Relaxed surfaces of Sc2HfN3 (P4/nmm)

Miller indices refer to the conventional cell with roughly a = 3.2 Å, c = 13.6 Å. A slab's termination, or an adsorbate's site, needn't be the most stable one. Unless it was free, the lattice is the bulk crystal's, which may come from another functional.

A (001) slab (2 Hf, 6 N and 4 Sc atoms), relaxed in r2SCAN:
12
Lattice="3.1849 0 0 0 3.1849 0 0 0 26.2343" pbc="T T F"
N 2.389 2.389 7.477
Hf 0.796 0.796 7.622
N 0.796 0.796 9.683
Sc 2.389 2.389 9.829
Sc 0.796 0.796 12.024
N 2.389 2.389 11.99
N 0.796 0.796 14.245
Sc 2.389 2.389 14.21
Sc 0.796 0.796 16.405
N 2.389 2.389 16.551
Hf 2.389 2.389 18.612
N 0.796 0.796 18.757

A (110) slab (10 Hf, 30 N and 20 Sc atoms), relaxed in r2SCAN:
60
Lattice="4.5042 0 0 0 13.5146 0 0 0 24.0083" pbc="T T F"
N 2.252 1.134 7.516
N 0 3.438 7.508
N 2.252 5.656 7.512
N 0 7.859 7.512
N 2.252 10.076 7.508
N 0 12.381 7.516
Sc 0 1.093 7.573
Sc 2.252 3.308 7.559
Hf 0 5.579 7.622
Hf 2.252 7.936 7.622
Sc 0 10.207 7.559
Sc 2.252 12.422 7.573
N 0 1.124 9.721
N 2.252 3.388 9.719
N 0 5.611 9.728
N 2.252 7.904 9.728
N 0 10.126 9.719
N 2.252 12.391 9.721
Sc 2.252 1.109 9.769
Sc 0 3.31 9.78
Hf 2.252 5.577 9.8
Hf 0 7.938 9.8
Sc 2.252 10.204 9.78
Sc 0 12.405 9.769
Sc 0 1.105 12.004
N 2.252 1.12 12.004
Sc 2.252 3.321 12.004
N 0 3.377 12.004
Hf 0 5.583 12.004
N 2.252 5.596 12.004
N 0 7.918 12.004
Hf 2.252 7.932 12.004
N 2.252 10.137 12.004
Sc 0 10.193 12.004
N 0 12.394 12.004
Sc 2.252 12.409 12.004
Sc 2.252 1.109 14.239
Sc 0 3.31 14.229
Hf 2.252 5.577 14.209
Hf 0 7.938 14.209
Sc 2.252 10.204 14.229
Sc 0 12.405 14.239
N 0 1.124 14.287
N 2.252 3.388 14.289
N 0 5.611 14.28
N 2.252 7.904 14.28
N 0 10.126 14.289
N 2.252 12.391 14.287
Sc 0 1.093 16.436
Sc 2.252 3.308 16.449
Hf 0 5.579 16.386
Hf 2.252 7.936 16.386
Sc 0 10.207 16.449
Sc 2.252 12.422 16.436
N 2.252 1.134 16.492
N 0 3.438 16.5
N 2.252 5.656 16.497
N 0 7.859 16.497
N 2.252 10.076 16.5
N 0 12.381 16.492

A (111) slab (10 Hf, 30 N and 20 Sc atoms), relaxed in r2SCAN:
60
Lattice="4.5042 0 0 2.2521 13.7009 0 0 0 25.7324" pbc="T T F"
N 4.504 7.785 7.498
Hf 2.251 7.825 7.586
N 2.252 9.812 7.902
Sc 4.504 9.934 7.97
Sc 2.252 12.105 8.342
N 4.504 12.069 8.273
Sc 2.252 0.533 8.703
N 4.504 0.563 8.658
Sc 4.504 2.688 9.047
N 2.252 2.796 9.004
Hf 2.251 4.852 9.429
N 4.504 4.936 9.414
N 2.252 7.23 9.627
Hf 4.504 7.184 9.599
N 4.504 9.429 10.069
Sc 2.252 9.501 10.138
N 2.252 11.685 10.448
Sc 4.504 11.692 10.495
N 2.252 0.194 10.825
Sc 4.504 0.175 10.87
N 4.504 2.425 11.212
Sc 2.252 2.345 11.256
N 2.252 4.604 11.549
Hf 4.504 4.579 11.6
Hf 2.252 6.88 11.908
N 4.504 6.859 11.897
N 2.252 9.066 12.292
Sc 4.504 9.117 12.281
Sc 2.252 11.309 12.675
N 4.504 11.292 12.671
N 2.252 13.518 13.062
Sc 4.504 13.502 13.057
N 2.252 2.044 13.441
Sc 4.504 1.993 13.451
Hf 2.252 4.229 13.825
N 4.504 4.251 13.835
Hf 4.504 6.531 14.132
N 2.252 6.506 14.184
N 4.504 8.684 14.521
Sc 2.252 8.764 14.477
N 2.252 10.916 14.908
Sc 4.504 10.935 14.862
Sc 2.252 13.118 15.237
N 4.504 13.125 15.284
Sc 2.252 1.609 15.594
N 4.504 1.681 15.664
N 2.252 3.879 16.106
Hf 4.505 3.925 16.134
N 4.504 6.174 16.318
Hf 2.253 6.257 16.304
N 2.252 8.314 16.728
Sc 4.505 8.422 16.686
Sc 2.252 10.576 17.03
N 4.504 10.546 17.074
Sc 4.504 12.705 17.39
N 2.253 12.741 17.46
Sc 4.505 1.176 17.763
N 2.252 1.297 17.83
Hf 2.253 3.285 18.147
N 4.504 3.325 18.234
